Relaxed structures from a DFT study of N on Si's site at the Frank partial of interstitial type in Si (Fd-3m)

They can include metastable forms and reference structures, such as a clean host or a free molecule. Learned potentials proposed many of the starting structures, and made any amorphous part.

The defect in the dipole's cell (NSi623, charge +1), relaxed in r2SCAN:
624
Lattice="20.0514 -20.3168 -0.0005 20.2121 20.3168 -0.0013 0 0 15.3992" pbc="T T T"
Si 25.364 -12.381 0.02
Si 18.644 -9.77 0.019
Si 14.116 -9.173 0.004
Si 20.895 -9.014 0.039
Si 14.134 -6.779 0.043
Si 32.304 -3.816 0.027
Si 32.727 -1.521 0.017
Si 25.559 6.786 0.041
Si 18.793 9.028 0.039
Si 25.578 9.179 0.002
Si 21.043 9.773 0.017
Si 14.337 12.397 0.012
Si 16.601 12.998 0.008
Si 25.382 -10.035 0.058
Si 27.669 -9.499 0.102
Si 27.673 -7.11 0.118
Si 20.922 -6.661 0.079
Si 29.943 -6.523 0.126
Si 23.203 -5.968 0.1
Si 16.368 -5.902 0.067
Si 23.246 -3.592 0.139
Si 16.381 -3.521 0.118
Si 11.798 -2.817 0.12
Si 18.66 -2.738 0.128
Si 21.034 2.753 0.128
Si 27.898 2.825 0.121
Si 23.312 3.534 0.117
Si 16.449 3.606 0.14
Si 23.325 5.914 0.066
Si 16.492 5.983 0.099
Si 9.776 6.566 0.132
Si 18.769 6.675 0.079
Si 12.039 7.148 0.119
Si 12.037 9.532 0.102
Si 14.322 10.055 0.054
Si 29.975 -4.112 0.177
Si 25.534 -2.881 0.165
Si 18.711 -0.365 0.191
Si 20.988 0.38 0.191
Si 14.163 2.896 0.167
Si 9.757 4.167 0.177
Si 25.54 -0.46 0.273
Si 14.173 0.473 0.279
Si 11.912 -0.297 0.425
Si 27.81 0.31 0.425
Si 8.289 -1.343 1.469
Si 31.432 1.347 1.481
Si 6 -1.137 1.595
Si 33.677 0.853 1.61
Si 19.754 -19.142 1.749
Si 35.479 -1.766 1.72
N 33.718 -1.043 1.657
Si 5.952 1.125 1.655
Si 3.843 1.96 1.738
Si 37.82 1.978 1.731
Si 22.075 18.346 1.729
Si 19.93 19.166 1.747
Si 17.572 -16.001 1.836
Si 6.383 -4.771 1.839
Si 8.501 -3.639 1.838
Si 31.216 3.648 1.842
Si 33.309 4.782 1.839
Si 22.127 16.006 1.833
Si 24.12 -16.058 1.869
Si 19.763 -15.202 1.854
Si 13.083 -13.208 1.869
Si 26.444 -13.246 1.944
Si 19.756 -12.873 1.898
Si 15.265 -12.239 1.888
Si 21.992 -12.14 1.919
Si 15.274 -9.88 1.925
Si 10.809 -9.585 1.892
Si 17.501 -9.022 1.946
Si 10.856 -7.203 1.888
Si 33.341 -4.79 1.891
Si 35.568 -4.12 1.855
Si 6.364 4.744 1.897
Si 28.838 7.205 1.889
Si 22.191 9.033 1.945
Si 28.886 9.585 1.891
Si 24.42 9.888 1.924
Si 17.7 12.167 1.918
Si 24.429 12.245 1.886
Si 19.937 12.884 1.896
Si 13.255 13.215 1.945
Si 26.613 13.219 1.865
Si 19.933 15.214 1.852
Si 28.741 -10.43 2.03
Si 22.014 -9.805 1.961
Si 24.291 -9.174 1.985
Si 31 -7.481 2.039
Si 24.314 -6.811 2.021
Si 17.519 -6.659 1.988
Si 26.597 -6.186 2.046
Si 12.977 -6.038 1.971
Si 19.781 -5.882 2.007
Si 12.966 -3.599 2.035
Si 19.814 -3.518 2.048
Si 15.227 -2.738 2.05
Si 24.467 2.751 2.048
Si 19.881 3.533 2.049
Si 26.726 3.609 2.034
Si 19.912 5.898 2.007
Si 26.716 6.046 1.97
Si 13.105 6.211 2.047
Si 22.174 6.671 1.987
Si 15.385 6.83 2.021
Si 8.695 7.504 2.041
Si 15.408 9.193 1.984
Si 17.679 9.829 1.96
Si 10.953 10.453 2.031
Si 26.628 -3.782 2.081
Si 28.908 -3.128 2.128
Si 22.102 -2.785 2.066
Si 22.133 -0.409 2.121
Si 17.57 0.423 2.124
Si 17.593 2.8 2.067
Si 10.79 3.157 2.136
Si 13.069 3.802 2.083
Si 15.303 -0.341 2.177
Si 24.404 0.356 2.17
Si 28.845 -0.702 2.428
Si 10.874 0.716 2.425
Si 32.715 -1.509 3.289
Si 8.821 -0.074 3.332
Si 30.926 0.041 3.316
Si 5.022 -1.929 3.543
Si 34.647 1.841 3.512
Si 2.866 -1.158 3.643
Si 36.732 -1.128 3.611
Si 7.153 1.596 3.574
Si 18.842 18.353 3.621
Si 20.761 -18.338 3.68
Si 32.311 -3.789 3.743
Si 2.845 1.156 3.662
Si 36.825 1.175 3.652
Si 34.499 4.152 3.723
Si 20.837 -15.996 3.775
Si 16.451 -15.261 3.76
Si 23.054 -15.255 3.797
Si 16.421 -12.932 3.807
Si 23.085 -12.94 3.841
Si 18.636 -12.113 3.825
Si 11.955 -10.243 3.818
Si 9.707 -6.547 3.803
Si 5.179 -4.218 3.754
Si 9.726 -4.155 3.787
Si 7.445 3.882 3.818
Si 29.97 4.149 3.785
Si 29.989 6.544 3.8
Si 32.122 7.707 3.798
Si 27.739 10.243 3.817
Si 21.048 12.113 3.824
Si 27.784 12.609 3.795
Si 23.261 12.919 3.807
Si 16.601 13 3.82
Si 23.223 15.241 3.764
Si 16.618 15.329 3.767
Si 18.847 16.016 3.761
Si 25.366 -12.378 3.87
Si 25.385 -10.031 3.908
Si 18.645 -9.768 3.867
Si 14.116 -9.173 3.853
Si 20.895 -9.013 3.888
Si 14.134 -6.779 3.892
Si 20.922 -6.66 3.928
Si 23.203 -5.968 3.948
Si 16.368 -5.902 3.917
Si 23.325 5.914 3.916
Si 16.492 5.983 3.95
Si 18.77 6.675 3.928
Si 25.559 6.786 3.892
Si 18.794 9.027 3.887
Si 25.577 9.179 3.852
Si 21.043 9.773 3.867
Si 14.322 10.054 3.911
Si 14.339 12.395 3.875
Si 27.673 -9.492 3.951
Si 27.68 -7.1 3.968
Si 29.952 -6.506 3.981
Si 29.984 -4.087 4.013
Si 23.246 -3.591 3.988
Si 16.382 -3.521 3.968
Si 25.534 -2.88 4.015
Si 11.798 -2.817 3.97
Si 18.661 -2.738 3.978
Si 18.713 -0.365 4.04
Si 20.991 0.38 4.039
Si 21.035 2.753 3.978
Si 27.895 2.829 3.968
Si 14.163 2.895 4.018
Si 23.313 3.533 3.967
Si 16.45 3.606 3.99
Si 9.757 4.167 4.027
Si 9.776 6.566 3.981
Si 12.039 7.148 3.969
Si 12.037 9.532 3.952
Si 25.533 -0.46 4.122
Si 14.173 0.473 4.13
Si 11.912 -0.298 4.276
Si 27.795 0.318 4.277
Si 8.291 -1.344 5.32
Si 31.423 1.317 5.321
Si 6.002 -1.136 5.445
Si 33.747 -1.127 5.402
Si 5.952 1.126 5.504
Si 33.703 1.129 5.46
Si 19.743 -19.149 5.594
Si 35.852 -1.937 5.592
Si 3.844 1.958 5.587
Si 37.816 1.988 5.59
Si 22.034 18.351 5.557
Si 19.871 19.156 5.562
Si 24.12 -16.059 5.719
Si 17.56 -15.992 5.684
Si 19.756 -15.201 5.702
Si 13.088 -13.239 5.708
Si 19.755 -12.871 5.746
Si 15.263 -12.243 5.735
Si 10.809 -9.584 5.742
Si 10.856 -7.203 5.738
Si 6.383 -4.771 5.689
Si 33.342 -4.689 5.714
Si 35.638 -4.234 5.722
Si 8.502 -3.64 5.689
Si 31.194 3.621 5.679
Si 6.364 4.743 5.747
Si 33.315 4.743 5.671
Si 28.841 7.2 5.736
Si 28.887 9.582 5.739
Si 24.429 12.245 5.736
Si 19.933 12.89 5.741
Si 26.613 13.219 5.716
Si 19.927 15.221 5.695
Si 22.121 16.011 5.677
Si 26.445 -13.246 5.794
Si 21.99 -12.141 5.768
Si 15.273 -9.884 5.773
Si 22.013 -9.806 5.81
Si 24.289 -9.175 5.834
Si 17.501 -9.023 5.795
Si 17.519 -6.66 5.837
Si 12.977 -6.038 5.821
Si 26.717 6.046 5.821
Si 22.175 6.671 5.838
Si 22.192 9.033 5.795
Si 15.408 9.193 5.837
Si 17.677 9.837 5.802
Si 24.421 9.888 5.775
Si 17.694 12.179 5.752
Si 13.253 13.291 5.78
Si 28.744 -10.428 5.879
Si 31.008 -7.473 5.888
Si 24.312 -6.812 5.869
Si 26.594 -6.189 5.895
Si 19.782 -5.882 5.856
Si 26.634 -3.783 5.927
Si 12.967 -3.6 5.885
Si 19.814 -3.518 5.898
Si 22.103 -2.785 5.916
Si 15.227 -2.738 5.9
Si 17.594 2.801 5.918
Si 24.469 2.751 5.899
Si 19.882 3.533 5.899
Si 26.729 3.609 5.887
Si 13.068 3.802 5.933
Si 19.912 5.898 5.857
Si 13.105 6.211 5.897
Si 15.386 6.829 5.872
Si 8.696 7.506 5.89
Si 10.958 10.459 5.879
Si 28.913 -3.127 5.98
Si 22.133 -0.408 5.971
Si 15.305 -0.341 6.027
Si 17.573 0.423 5.974
Si 24.403 0.355 6.023
Si 10.789 3.156 5.987
Si 28.819 -0.696 6.279
Si 10.872 0.714 6.277
Si 8.817 -0.075 7.184
Si 30.87 0.075 7.193
Si 5.007 -1.927 7.383
Si 32.534 -1.592 7.368
Si 7.15 1.596 7.425
Si 34.664 1.925 7.408
Si 20.758 -18.345 7.525
Si 2.845 -1.16 7.477
Si 36.838 -1.135 7.519
Si 2.842 1.154 7.509
Si 36.82 1.172 7.504
Si 18.919 18.355 7.526
Si 20.829 -16.002 7.621
Si 23.046 -15.262 7.645
Si 16.463 -15.232 7.616
Si 5.176 -4.215 7.601
Si 9.725 -4.157 7.639
Si 29.972 4.145 7.632
Si 34.509 4.216 7.602
Si 29.992 6.538 7.648
Si 32.129 7.696 7.639
Si 27.784 12.607 7.646
Si 23.22 15.245 7.61
Si 16.65 15.274 7.646
Si 18.862 16.015 7.622
Si 16.43 -12.911 7.658
Si 23.078 -12.948 7.69
Si 25.358 -12.389 7.719
Si 18.643 -12.101 7.676
Si 11.959 -10.251 7.663
Si 18.649 -9.76 7.717
Si 14.117 -9.175 7.701
Si 20.899 -9.009 7.738
Si 14.134 -6.78 7.741
Si 9.708 -6.55 7.655
Si 32.245 -3.869 7.652
Si 7.444 3.882 7.669
Si 25.561 6.786 7.744
Si 18.791 9.033 7.733
Si 25.578 9.179 7.703
Si 21.042 9.775 7.715
Si 27.742 10.24 7.667
Si 21.045 12.116 7.671
Si 14.333 12.419 7.711
Si 23.258 12.923 7.654
Si 16.614 12.963 7.688
Si 25.373 -10.045 7.757
Si 27.657 -9.514 7.801
Si 27.654 -7.131 7.816
Si 20.924 -6.658 7.777
Si 29.917 -6.547 7.828
Si 23.204 -5.967 7.798
Si 16.369 -5.903 7.766
Si 23.248 -3.591 7.837
Si 16.383 -3.521 7.817
Si 11.798 -2.819 7.82
Si 18.662 -2.738 7.828
Si 21.036 2.754 7.828
Si 27.895 2.824 7.822
Si 23.315 3.533 7.818
Si 16.45 3.607 7.841
Si 23.326 5.914 7.767
Si 16.491 5.985 7.801
Si 9.775 6.566 7.83
Si 18.769 6.679 7.776
Si 12.039 7.149 7.817
Si 12.036 9.534 7.8
Si 14.318 10.071 7.753
Si 29.935 -4.151 7.869
Si 25.536 -2.881 7.864
Si 18.715 -0.365 7.891
Si 20.993 0.381 7.891
Si 14.163 2.896 7.867
Si 9.756 4.167 7.876
Si 25.525 -0.461 7.98
Si 14.174 0.472 7.979
Si 11.912 -0.299 8.125
Si 27.783 0.312 8.134
Si 8.269 -1.346 9.169
Si 31.391 1.342 9.189
Si 5.976 -1.136 9.296
Si 33.674 1.131 9.302
Si 19.753 -19.146 9.45
Si 35.832 -1.947 9.434
Si 33.721 -1.129 9.357
Si 5.947 1.126 9.355
Si 3.837 1.954 9.438
Si 37.824 1.988 9.432
Si 22.08 18.351 9.429
Si 19.936 19.161 9.446
Si 17.563 -15.99 9.535
Si 6.379 -4.769 9.538
Si 8.498 -3.639 9.538
Si 31.191 3.639 9.54
Si 33.308 4.771 9.538
Si 22.13 16.01 9.533
Si 24.113 -16.062 9.568
Si 19.758 -15.203 9.553
Si 26.44 -13.25 9.644
Si 13.083 -13.22 9.567
Si 19.756 -12.872 9.597
Si 15.263 -12.236 9.587
Si 21.99 -12.142 9.619
Si 15.273 -9.879 9.625
Si 10.815 -9.595 9.592
Si 17.502 -9.021 9.646
Si 10.859 -7.211 9.588
Si 33.33 -4.725 9.586
Si 35.625 -4.245 9.563
Si 6.359 4.74 9.597
Si 28.846 7.195 9.587
Si 22.19 9.036 9.645
Si 28.891 9.577 9.59
Si 24.419 9.89 9.624
Si 17.703 12.158 9.617
Si 24.425 12.248 9.585
Si 19.937 12.886 9.595
Si 26.61 13.22 9.565
Si 13.249 13.267 9.641
Si 19.938 15.217 9.551
Si 28.738 -10.435 9.729
Si 22.011 -9.807 9.66
Si 24.286 -9.179 9.685
Si 30.999 -7.487 9.736
Si 24.308 -6.816 9.72
Si 17.52 -6.658 9.688
Si 26.588 -6.197 9.745
Si 12.978 -6.041 9.67
Si 19.783 -5.881 9.706
Si 12.967 -3.602 9.735
Si 19.816 -3.517 9.748
Si 15.228 -2.739 9.749
Si 19.881 3.537 9.749
Si 26.73 3.606 9.738
Si 19.91 5.903 9.707
Si 26.72 6.043 9.672
Si 13.105 6.213 9.746
Si 22.174 6.673 9.687
Si 15.383 6.838 9.721
Si 8.692 7.501 9.74
Si 15.404 9.206 9.685
Si 17.681 9.825 9.66
Si 10.953 10.45 9.728
Si 26.626 -3.79 9.78
Si 28.904 -3.147 9.833
Si 22.105 -2.785 9.767
Si 22.132 -0.408 9.826
Si 17.572 0.423 9.823
Si 17.594 2.8 9.767
Si 24.47 2.75 9.751
Si 10.79 3.156 9.835
Si 13.068 3.803 9.782
Si 15.304 -0.342 9.876
Si 24.401 0.355 9.881
Si 28.824 -0.713 10.13
Si 10.871 0.714 10.123
Si 8.817 -0.076 11.027
Si 30.872 0.071 11.059
Si 34.661 1.927 11.241
Si 5.005 -1.927 11.253
Si 32.534 -1.59 11.336
Si 36.841 -1.135 11.346
Si 36.816 1.173 11.338
Si 7.151 1.595 11.274
Si 20.758 -18.345 11.383
Si 2.844 -1.16 11.362
Si 2.842 1.153 11.366
Si 18.922 18.355 11.376
Si 20.828 -16.003 11.477
Si 23.046 -15.262 11.497
Si 16.463 -15.231 11.466
Si 16.43 -12.91 11.508
Si 23.077 -12.948 11.541
Si 18.643 -12.101 11.526
Si 11.96 -10.253 11.522
Si 9.708 -6.549 11.5
Si 5.177 -4.216 11.456
Si 9.725 -4.156 11.485
Si 32.247 -3.876 11.518
Si 7.444 3.882 11.517
Si 29.972 4.149 11.492
Si 34.51 4.216 11.456
Si 29.992 6.541 11.507
Si 32.131 7.694 11.505
Si 27.742 10.239 11.515
Si 21.045 12.116 11.527
Si 27.784 12.606 11.493
Si 23.258 12.923 11.508
Si 16.613 12.964 11.54
Si 23.221 15.245 11.467
Si 16.648 15.274 11.487
Si 18.861 16.015 11.469
Si 25.357 -12.39 11.57
Si 25.372 -10.046 11.608
Si 18.649 -9.76 11.568
Si 14.117 -9.175 11.555
Si 20.898 -9.009 11.589
Si 14.135 -6.781 11.593
Si 20.924 -6.658 11.628
Si 23.204 -5.967 11.649
Si 16.369 -5.903 11.617
Si 23.326 5.914 11.616
Si 16.491 5.985 11.647
Si 18.768 6.679 11.631
Si 25.561 6.786 11.591
Si 18.791 9.033 11.593
Si 25.578 9.179 11.551
Si 21.042 9.775 11.568
Si 14.317 10.073 11.611
Si 14.331 12.422 11.575
Si 27.656 -9.516 11.651
Si 27.653 -7.134 11.666
Si 29.916 -6.555 11.676
Si 29.937 -4.161 11.72
Si 23.248 -3.591 11.69
Si 16.383 -3.522 11.667
Si 25.537 -2.882 11.717
Si 11.798 -2.818 11.669
Si 18.661 -2.739 11.677
Si 18.712 -0.366 11.741
Si 20.988 0.381 11.741
Si 21.035 2.754 11.677
Si 27.901 2.82 11.672
Si 14.163 2.897 11.716
Si 23.313 3.534 11.667
Si 16.449 3.608 11.688
Si 9.757 4.167 11.726
Si 9.775 6.566 11.681
Si 12.039 7.149 11.668
Si 12.036 9.533 11.651
Si 25.536 -0.462 11.836
Si 14.173 0.473 11.828
Si 11.912 -0.298 11.973
Si 27.807 0.302 11.99
Si 8.291 -1.344 13.017
Si 6.003 -1.136 13.145
Si 33.694 1.135 13.148
Si 31.407 1.325 13.061
Si 5.953 1.126 13.206
Si 19.742 -19.148 13.304
Si 35.856 -1.939 13.273
Si 33.75 -1.118 13.309
Si 3.844 1.958 13.289
Si 37.815 1.991 13.269
Si 22.032 18.353 13.302
Si 19.869 19.158 13.333
Si 24.12 -16.059 13.418
Si 17.558 -15.99 13.387
Si 19.755 -15.201 13.405
Si 13.091 -13.241 13.429
Si 19.755 -12.871 13.447
Si 15.264 -12.244 13.44
Si 10.809 -9.585 13.441
Si 10.856 -7.203 13.436
Si 6.384 -4.771 13.388
Si 35.637 -4.235 13.406
Si 8.502 -3.64 13.387
Si 31.194 3.627 13.397
Si 6.364 4.743 13.446
Si 33.319 4.739 13.407
Si 28.842 7.199 13.44
Si 28.888 9.581 13.442
Si 24.429 12.245 13.435
Si 19.933 12.89 13.449
Si 26.613 13.219 13.414
Si 19.929 15.221 13.404
Si 22.122 16.011 13.387
Si 26.444 -13.247 13.494
Si 21.99 -12.142 13.469
Si 15.273 -9.884 13.477
Si 22.012 -9.806 13.511
Si 24.288 -9.177 13.535
Si 17.501 -9.024 13.497
Si 17.519 -6.66 13.538
Si 12.977 -6.038 13.52
Si 33.339 -4.689 13.459
Si 26.717 6.044 13.52
Si 22.174 6.671 13.536
Si 22.191 9.033 13.495
Si 15.407 9.194 13.532
Si 17.677 9.838 13.517
Si 24.42 9.888 13.473
Si 17.694 12.18 13.481
Si 13.249 13.292 13.505
Si 28.742 -10.43 13.58
Si 31.004 -7.48 13.587
Si 24.311 -6.814 13.571
Si 26.592 -6.194 13.595
Si 19.782 -5.883 13.557
Si 26.631 -3.787 13.633
Si 12.966 -3.6 13.584
Si 19.814 -3.518 13.598
Si 22.102 -2.785 13.616
Si 15.227 -2.738 13.599
Si 17.593 2.801 13.616
Si 24.469 2.751 13.599
Si 19.88 3.533 13.598
Si 26.73 3.606 13.584
Si 13.068 3.803 13.632
Si 19.912 5.898 13.556
Si 13.105 6.212 13.596
Si 15.385 6.83 13.569
Si 8.695 7.505 13.591
Si 10.957 10.455 13.58
Si 28.915 -3.153 13.683
Si 22.129 -0.408 13.674
Si 15.303 -0.341 13.726
Si 17.57 0.423 13.673
Si 24.398 0.355 13.726
Si 10.79 3.157 13.685
Si 28.873 -0.729 13.996
Si 10.874 0.716 13.974
Si 8.821 -0.074 14.88
Si 30.944 0.048 14.953
Si 5.023 -1.929 15.09
Si 7.153 1.596 15.125
Si 34.639 1.829 15.142
Si 20.761 -18.338 15.227
Si 2.867 -1.158 15.195
Si 36.734 -1.123 15.247
Si 2.845 1.156 15.212
Si 36.827 1.179 15.185
Si 20.836 -15.996 15.323
Si 16.447 -15.266 15.324
Si 23.053 -15.256 15.345
Si 5.179 -4.218 15.303
Si 9.726 -4.155 15.336
Si 29.971 4.148 15.342
Si 34.494 4.142 15.338
Si 32.123 7.706 15.345
Si 27.784 12.609 15.344
Si 23.223 15.241 15.313
Si 18.851 16.014 15.329
Si 18.84 18.354 15.282
Si 16.419 -12.936 15.36
Si 23.084 -12.942 15.39
Si 18.635 -12.114 15.377
Si 11.955 -10.244 15.366
Si 9.707 -6.548 15.352
Si 7.446 3.882 15.368
Si 29.989 6.542 15.359
Si 27.74 10.243 15.366
Si 21.048 12.113 15.374
Si 23.261 12.92 15.356
Si 16.624 15.325 15.362
